Relaxed structures: amorphous Zn70W20Mg10 oxide

A learned potential made each cell by melting and quenching, and DFT then relaxed it at 0 K.

A cell of the glass, with its volume free (Mg4O57W8Zn29), relaxed in r2SCAN+rVV10:
98
Lattice="10.71 0 0 0 10.71 0 0 0 10.71" pbc="T T T"
Mg 5.338 2.284 0.069
Zn 7.393 4.507 0.077
O 1.295 5.828 0.1
Zn 9.938 3.636 0.485
O 9.111 5.337 0.542
Mg 9.584 0.629 0.584
O 3.74 3.456 0.56
Zn 1.754 1.313 0.843
O 5.998 5.819 0.83
W 3.962 9.848 0.762
O 1.154 3.383 0.941
O 3.399 7.956 0.96
O 5.626 9.212 1.024
O 4.288 0.956 1.14
O 6.654 3.069 1.195
O 2.11 10.106 1.286
Zn 0.596 8.593 1.502
O 9.596 2.172 1.742
Zn 5.817 7.451 1.782
O 9.667 9.793 1.82
Zn 8.651 6.048 2.325
Zn 5.818 4.578 2.376
Zn 3.681 2.404 2.457
O 7.612 7.823 2.546
O 7.322 0.217 2.609
Zn 7.854 2.5 2.578
O 10.269 7.102 2.635
O 1.993 1.571 2.791
Zn 0.486 2.733 2.775
Zn 3.279 7.837 3.027
W 8.261 9.488 2.966
O 7.662 4.633 3.183
O 3.964 9.825 3.229
O 1.479 8.501 3.308
O 4.798 6.67 3.379
Mg 2.002 10.428 3.431
O 4.438 3.779 3.477
Zn 3.588 5.34 4.339
O 1.757 5.912 4.277
W 0.382 7.051 4.311
O 8.345 2 4.407
O 10.616 3.486 4.387
O 6.31 9.133 4.556
O 9.012 9.498 4.559
O 5.237 1.018 4.913
W 4.756 9.936 4.957
Zn 7.674 4.606 5.074
O 9.709 6.19 5.061
Zn 5.703 7.173 5.097
O 0.178 0.846 5.154
Zn 4.543 3.098 5.395
O 2.615 10.53 5.368
W 9.758 2.41 5.525
O 2.683 2.499 5.469
O 3.889 8.237 5.455
O 0.482 8.269 5.682
Zn 6.943 1.534 5.806
O 6.321 3.372 6.041
O 7.107 6.256 5.974
O 4.115 5.044 6.18
Mg 9.914 10.028 6.257
W 1.882 1.23 6.423
O 8.96 3.756 6.483
Zn 2.133 8.804 6.557
O 8.57 1.026 6.821
Zn 8.837 6.827 6.762
O 4.849 10.094 6.869
O 0.407 2.333 7.023
Zn 5.984 5.029 7.182
O 0.883 10.314 7.402
Zn 3.447 6.141 7.546
O 8.818 8.762 7.48
O 2.935 1.266 7.854
O 5.329 6.831 8.036
Zn 4.592 8.582 8.098
O 9.747 6.06 8.244
O 2.675 7.824 8.167
Zn 4.745 0.658 8.293
Zn 8.735 4.475 8.331
Zn 7.861 1.669 8.595
Zn 0.218 2.223 8.91
O 6.848 4.638 8.926
O 6.299 9.326 8.885
O 1.715 3.516 9.023
O 6.034 1.675 9.108
W 8.016 9.122 9.079
Zn 0.857 9.861 9.224
O 9.192 2.892 9.457
O 3.548 5.484 9.527
Zn 5.517 6.047 9.732
O 3.81 9.981 9.686
O 8.589 10.707 9.747
Zn 10.072 6.643 10.037
Zn 2.313 7.428 10.081
O 0.523 0.826 10.189
O 8.282 7.828 10.23
O 0.492 8.33 10.287
W 2.348 4.366 10.423

A cell of the glass, with its volume free (Mg4O56W8Zn28), relaxed in r2SCAN+rVV10:
96
Lattice="10.5847 0 0 0 10.5847 0 0 0 10.5847" pbc="T T T"
O 1.837 7.82 0.076
Zn 6.78 2.098 0.154
Zn 1.205 3.147 0.38
O 5.238 1.015 0.5
O 3.12 2.894 0.562
Zn 0.331 6.416 0.719
O 4.719 8.54 0.717
Zn 3.235 0.98 0.812
O 7.777 9.636 0.838
O 9.974 2.91 0.858
O 1.566 4.989 0.905
O 4.84 5.899 1.169
Zn 5.891 10.025 1.37
Zn 2.801 8.495 1.553
O 8.058 1.467 1.679
O 10.305 9.06 1.924
Zn 3.939 3.526 2.136
W 8.964 10.283 2.127
O 8.153 4.368 2.209
O 2.72 10.314 2.17
W 9.137 2.94 2.551
O 10.299 6.357 2.573
O 10.265 0.949 2.754
Zn 1.379 5.169 2.909
O 2.335 7.056 2.923
Zn 5.789 5.583 2.956
Zn 8.466 6.236 2.999
O 6.845 7.149 2.99
O 5.812 0.089 3.218
O 5.501 3.694 3.201
O 10.578 3.509 3.517
Zn 1.236 10.549 3.471
O 2.722 3.945 3.583
Zn 3.97 0.172 3.698
Zn 0.139 7.831 3.713
O 8.276 9.771 3.668
Zn 6.305 1.94 3.871
Zn 6.375 8.774 3.9
O 8.205 2.331 4.096
O 4.346 8.748 4.135
O 4.369 6.055 4.412
W 3.213 7.435 4.521
O 2.461 1.058 4.562
Mg 1.538 2.825 4.636
O 1.559 8.856 4.568
O 8.509 5.296 4.868
Zn 4.2 4.006 4.975
O 0.805 5.693 5.084
O 4.802 2.007 5.184
O 9.447 7.986 5.245
Zn 9.081 1.698 5.723
O 6.789 8.586 5.841
W 9.932 5.047 5.855
O 10.019 10.479 5.925
W 8.531 9.268 6.142
O 7.66 0.424 6.179
O 10.261 3.257 6.225
O 2.586 3.081 6.293
O 2.89 7.302 6.288
Zn 1.185 9.54 6.349
W 3.549 1.313 6.429
O 4.206 10.199 6.41
O 4.7 4.668 6.831
O 7.074 3.122 6.986
O 1.915 0.686 7.099
Zn 5.458 8.954 7.251
O 9.756 5.917 7.421
Zn 6.723 1.252 7.646
Mg 3.607 6.113 7.651
Zn 1.506 3.548 7.783
O 4.556 1.869 7.887
O 7.081 5.742 7.882
O 8.611 8.76 7.879
W 6.117 4.27 7.963
O 1.122 8.742 8.106
Zn 0.733 6.834 8.416
O 1.963 5.324 8.458
O 6.222 10.102 8.602
Mg 8.408 6.888 8.718
O 4.449 7.83 8.653
Mg 1.156 0.466 8.868
O 0.807 2.428 9.144
Zn 2.781 8.723 9.139
O 7.896 1.474 9.246
Zn 4.679 0.417 9.292
O 4.571 5.501 9.305
Zn 8.091 10.087 9.451
O 6.246 3.603 9.631
Zn 9.604 1.977 9.743
O 2.849 10.576 9.737
O 9.923 7.106 9.863
O 10.093 10.564 9.959
Zn 2.995 4.863 10.223
O 6.943 7.125 10.152
Zn 0.146 8.838 10.333
W 5.219 7.005 10.365

A cell of the glass, with its volume free (Mg4O56W8Zn28), relaxed in r2SCAN+rVV10:
96
Lattice="10.5817 0 0 0 10.5817 0 0 0 10.5817" pbc="T T T"
Zn 6.464 1.993 0.318
O 9.913 1.2 0.428
O 8.541 8.314 0.555
O 4.578 2.246 0.73
O 6.154 0.022 0.792
O 2.704 10.444 0.842
O 4.659 6.128 0.892
W 1.094 0.884 0.968
Zn 1.412 8.521 1.076
O 7.628 3.069 1.39
Zn 4.44 0.398 1.597
Zn 7.367 9.551 1.735
O 8.914 5.39 1.9
Zn 8.886 1.698 1.99
O 1.268 2.456 1.964
Zn 8.643 7.275 2.178
Zn 4.793 3.342 2.252
O 1.967 7.41 2.387
Zn 5.567 6.679 2.465
O 0.78 10.574 2.621
O 3.264 4.343 2.823
O 6.104 4.77 2.755
W 7.901 4.315 2.889
O 6.868 8.004 2.868
O 8.345 0.142 2.961
O 4.087 10.122 3.308
O 5.728 1.992 3.386
O 0.559 4.712 3.387
Zn 3.182 8.458 3.433
W 1.784 3.44 3.603
Zn 0.697 6.631 3.566
O 9.721 7.801 3.635
Zn 9.827 9.696 3.618
O 3.115 1.88 3.705
O 8.604 2.827 3.738
O 4.497 7.162 4.016
Mg 7.433 1.255 4.325
Zn 4.038 5.347 4.404
O 8.009 5.36 4.45
Mg 1.631 0.43 4.578
W 4.588 1.038 4.604
Zn 5.983 8.556 4.578
O 0.887 2.337 4.832
O 6.016 10.478 4.895
O 1.916 8.913 4.967
O 2.538 4.308 5.199
Zn 9.049 7.031 5.401
O 10.358 10.496 5.36
O 0.474 6.692 5.593
O 3.276 0.442 5.811
O 8.196 8.921 5.877
O 5.18 2.213 5.963
Zn 6.946 5.009 6.039
O 5.032 5.082 6.079
O 7.884 1.048 6.286
Mg 1.319 5.121 6.527
W 1.44 8.146 6.531
O 5.29 8.385 6.455
Zn 0.444 2.536 6.725
W 9.102 10.359 6.742
Zn 3.801 3.526 6.806
Zn 4.423 6.749 6.878
O 10.059 4.509 6.956
O 8.041 6.422 7.023
O 2.449 6.664 7.117
Zn 4.257 9.91 7.125
O 10.504 8.692 7.327
Zn 7.048 8.091 7.403
Zn 6.482 2.153 7.489
O 1.919 3.51 7.606
O 7.513 3.91 7.58
O 2.454 9.182 7.647
O 10.164 1.145 7.71
W 9.011 5.067 8.372
O 8.553 9.772 8.419
O 4.834 3.129 8.46
O 4.551 5.954 8.732
O 4.323 0.148 8.886
Zn 6.008 4.492 8.938
O 9.823 6.535 9.016
O 6.212 8.342 9.113
O 7.188 1.456 9.186
Zn 9.103 1.756 9.25
Zn 1.2 3.558 9.409
O 9.777 3.698 9.423
Zn 6.213 10.219 9.444
Zn 3.795 1.946 9.54
Zn 9.753 8.665 9.536
Mg 2.635 9.803 9.491
O 7.481 5.418 9.648
O 1.838 1.793 10.035
W 3.493 6.246 10.149
Zn 7.313 7.232 10.126
O 2.805 7.888 10.121
O 2.221 5.013 10.257
O 0.67 9.642 10.351

A cell of the glass, with its volume free (Mg4O56W8Zn28), relaxed in r2SCAN+rVV10:
96
Lattice="10.6716 0 0 0 10.6716 0 0 0 10.6716" pbc="T T T"
O 6.126 9.107 0.334
O 2.775 1.887 0.378
W 1.897 6.906 0.446
Zn 1.6 3.634 0.669
O 9.598 8.766 0.821
O 5.769 1.104 0.929
O 9.046 2.224 1.141
O 0.464 6.034 1.111
Zn 4.741 5.034 1.171
Zn 7.802 8.693 1.152
O 1.756 8.453 1.291
O 3.228 6.243 1.439
O 6.89 4.194 1.487
Zn 0.314 9.73 1.592
Mg 4.25 2.001 1.728
Zn 7.21 2.063 1.773
Zn 5.238 10.055 1.879
O 7.499 6.97 2.164
O 1.147 3.458 2.494
O 4.221 3.784 2.46
Zn 10.348 2.182 2.563
O 4.292 8.45 2.649
W 7.612 5.298 2.701
O 0.531 0.358 2.887
Zn 0.4 5.394 2.898
O 6.986 9.608 2.921
O 3.84 0.625 3.047
O 9.261 4.777 3.057
O 6.336 2.024 3.548
Zn 2.638 4.101 3.588
Zn 2.154 0.536 3.933
O 9.453 1.77 4.27
O 6.718 5.135 4.257
O 9.203 8.712 4.324
Zn 5.397 3.621 4.385
W 3.921 8.536 4.365
O 1.362 5.552 4.491
Zn 10.15 10.61 4.476
Zn 5.001 0.983 4.587
W 7.469 9.121 4.603
O 2.309 9.256 4.599
Zn 7.726 1.913 4.944
O 5.266 9.645 4.931
O 4.11 6.873 5.024
O 3.706 3.945 5.205
O 1.453 1.548 5.502
Zn 10.624 2.728 5.573
O 6.873 7.733 5.559
O 7.644 10.597 5.63
Mg 2.782 5.565 5.937
O 6.627 2.994 6.031
O 9.517 4.089 6.111
Zn 0.139 5.464 6.112
Zn 7.724 4.556 6.167
Zn 10.44 8.262 6.253
O 10.232 10.095 6.313
O 4.334 1.247 6.381
Zn 2.901 2.614 6.411
O 1.395 7.241 6.735
O 9.319 6.77 6.799
Mg 5.333 7.017 6.799
O 1.576 4.189 6.919
O 4.003 8.65 7.079
Zn 0.844 0.528 7.165
O 6.861 5.701 7.435
Zn 4.861 10.311 7.394
Zn 5.714 2.248 7.554
O 3.621 6.253 7.625
Zn 8.407 10.649 7.628
O 6.488 0.436 8.089
W 8.014 7.173 8.121
W 2.535 7.927 8.057
O 1.895 9.664 8.086
O 9.826 1.367 8.172
O 2.097 1.74 8.299
O 6.36 7.991 8.313
O 8.885 8.842 8.396
Zn 1.122 3.908 8.672
O 5.127 3.47 8.832
Zn 3.923 4.901 9.031
O 8.012 3.209 9.335
Mg 6.67 4.639 9.268
O 1.02 7.449 9.374
O 3.972 10.538 9.536
O 8.336 6.3 9.592
W 2.418 0.695 9.738
Zn 10.303 8.828 9.743
O 3.361 7.713 9.755
W 9.208 2.025 9.851
Zn 6.318 0.157 9.99
O 2.222 4.907 10.012
O 8.356 0.451 10.109
O 0.207 2.93 10.063
Zn 5.327 7.668 10.094
O 5.403 5.768 10.253
O 0.917 10.527 10.335

A cell of the glass, with its volume free (Mg4O56W8Zn28), relaxed in r2SCAN+rVV10:
96
Lattice="10.6317 0 0 0 10.6317 0 0 0 10.6317" pbc="T T T"
Zn 8.496 2.317 0.136
Zn 4.138 5.357 0.142
Zn 5.057 8.162 0.132
Zn 10.164 9.881 0.214
Zn 6.002 0.502 0.334
O 1.289 6.053 0.261
O 8.927 4.269 0.515
O 1.386 2.752 0.624
Zn 3.349 2.457 0.746
O 1.01 8.847 0.739
W 7.332 5.184 0.795
O 9.847 0.979 0.944
O 6.37 6.771 1.011
O 8.52 9.168 1.117
O 3.345 7.246 1.268
O 5.686 9.533 1.347
Zn 1.692 4.583 1.408
O 7.122 1.623 1.609
O 3.679 4.218 1.584
Zn 8.361 0.223 2.079
Zn 0.546 1.811 2.06
Zn 7.387 8.029 2.14
O 6.76 4.485 2.36
O 8.992 6.604 2.404
O 2.565 1.39 2.622
O 0.492 4.999 2.915
Mg 4.883 4.685 3.077
Zn 2.759 7.455 3.086
Zn 5.025 9.488 3.103
Zn 6.281 2.102 3.206
O 0.859 7.803 3.359
O 10.229 2.111 3.652
W 10.239 6.484 3.704
O 4.988 0.654 3.839
O 6.489 8.143 3.829
O 3.726 5.951 3.931
O 8.463 0.039 4.035
O 4.675 3.038 4.031
W 3.426 1.637 4.173
O 3.72 8.667 4.202
Zn 0.387 3.738 4.542
O 7.512 2.616 4.653
O 8.848 5.316 4.655
Zn 5.098 7.116 4.746
Zn 7.896 8.903 4.85
O 9.5 7.868 4.904
O 2.271 3.022 4.96
Zn 0.436 9.053 5.022
Zn 2.586 5.049 5.091
O 6.131 5.188 5.052
W 9.279 1.305 5.168
O 0.7 5.74 5.293
O 2.805 0.417 5.386
W 7.611 4.287 5.409
O 0.12 0.329 5.691
O 9.712 3.081 5.877
Mg 3.282 9.138 6.042
O 1.456 8.508 6.51
O 7.081 9.407 6.528
O 8.344 1.001 6.646
O 4.605 7.587 6.604
Mg 1.674 1.323 6.762
O 2.775 5.303 7.039
O 7.752 4.314 7.194
Mg 1.05 6.542 7.151
O 3.542 1.947 7.498
O 4.478 9.881 7.548
W 5.889 8.686 7.593
O 1.275 3.094 7.685
O 6.687 6.935 7.713
Zn 9.947 3.659 7.752
O 4.982 4.03 7.8
W 3.071 3.657 7.914
Zn 4.891 5.979 7.881
O 10.15 5.571 8.123
Zn 8.279 6.039 8.149
Zn 0.629 9.351 8.108
Zn 8.565 0.672 8.521
O 1.51 0.41 8.56
O 1.341 7.609 8.88
Zn 3.482 0.277 8.983
Zn 5.776 2.712 9.042
O 9.481 9.596 8.982
O 9.611 2.294 9.061
O 6.391 9.031 9.33
O 7.083 1.409 9.534
O 4.191 6.76 9.534
Zn 0.752 1.881 9.64
O 3.018 3.966 9.645
Zn 8.155 8.409 9.966
Zn 10.24 5.69 10.124
O 8.407 6.494 10.12
O 3.32 9.217 10.051
O 4.455 1.493 10.2
O 6.21 4.387 10.286
W 2.187 7.841 10.501

A cell of the glass, with its volume free (Mg4O56W8Zn28), relaxed in r2SCAN+rVV10:
96
Lattice="10.769 0 0 0 10.769 0 0 0 10.769" pbc="T T T"
O 3.839 1.253 0.019
O 10.504 7.859 0.105
O 4.046 9.403 0.196
Zn 2.649 2.711 0.467
O 10.655 4.087 0.522
O 8.254 6.54 0.561
O 6.493 10.281 0.722
O 2.33 6.813 0.958
O 1.505 9.592 1.044
O 5.705 2.871 1.209
O 9.143 9.999 1.396
Zn 5.307 0.96 1.506
O 5.398 5.525 1.48
Zn 9.204 8.033 1.512
O 10.305 1.9 1.863
Zn 0.135 0.004 1.97
Zn 8.426 2.066 2.021
Zn 3.063 9.521 2.132
O 2.255 3.346 2.192
O 7.938 3.979 2.317
W 6.164 4.143 2.347
Zn 2.195 5.386 2.369
Zn 7.556 9.989 2.472
Zn 0.107 3.542 2.717
O 7.044 1.052 2.828
O 4.124 0.324 2.851
Zn 2.798 1.708 3.166
O 0.405 5.379 3.259
O 8.728 7.575 3.286
O 1.247 0.341 3.587
O 6.549 8.91 3.667
O 3.393 8.685 3.8
O 5.432 3.413 3.886
Zn 10.428 6.982 3.937
O 6.776 5.659 4.081
O 2.879 5.369 4.247
Zn 4.848 9.769 4.311
Zn 6.402 1.357 4.562
W 7.19 7.37 4.571
O 10.682 3.17 4.793
Zn 2.885 7.161 4.799
Zn 1.76 9.644 4.755
O 0.937 7.92 4.926
O 2.8 2.374 5.019
Zn 0.935 1.556 5.109
Zn 3.896 3.989 5.056
Mg 1.137 4.685 5.128
Zn 6.679 4.159 5.553
O 5.29 0.237 5.705
O 7.366 2.34 5.787
O 8.479 7.373 5.803
O 5.829 7.572 5.769
Zn 9.171 2.858 5.885
Zn 3.619 1.16 6.295
O 10.298 0.972 6.365
O 2.372 10.492 6.411
O 5.024 4.633 6.591
O 0.26 5.694 6.552
O 3.003 7.485 6.729
O 8.028 10.069 6.816
O 8.221 4.406 6.879
Zn 9.201 5.996 6.894
Mg 1.034 7.435 6.909
O 2.379 4.28 7.019
Zn 4.743 6.683 7.1
Zn 6.214 10.504 7.304
O 10.643 8.953 7.351
W 9.667 10.416 7.409
Zn 3.113 9.206 7.605
O 4.124 2.246 7.831
W 3.716 4.049 8.211
Zn 6.968 4.136 8.208
Zn 0.718 4.861 8.28
O 4.976 9.147 8.336
O 9.425 6.636 8.729
O 10.435 3.309 8.752
O 4.131 5.83 8.769
O 6.82 6.057 8.796
O 9.664 0.284 9.071
O 1.324 6.58 9.099
O 6.36 0.299 9.184
O 5.551 3.728 9.335
O 2.06 9.122 9.303
Zn 5.217 1.816 9.538
O 7.822 8.935 9.519
O 2.696 3.831 9.673
W 8.005 7.113 9.676
W 5.59 9.325 10.111
Zn 5.262 5.694 10.322
Mg 8.195 0.028 10.395
W 10.331 2.602 10.426
Mg 2.349 10.744 10.424
O 1.053 1.521 10.487
O 5.963 7.615 10.534
W 1.445 7.765 10.461
O 8.582 2.037 10.691
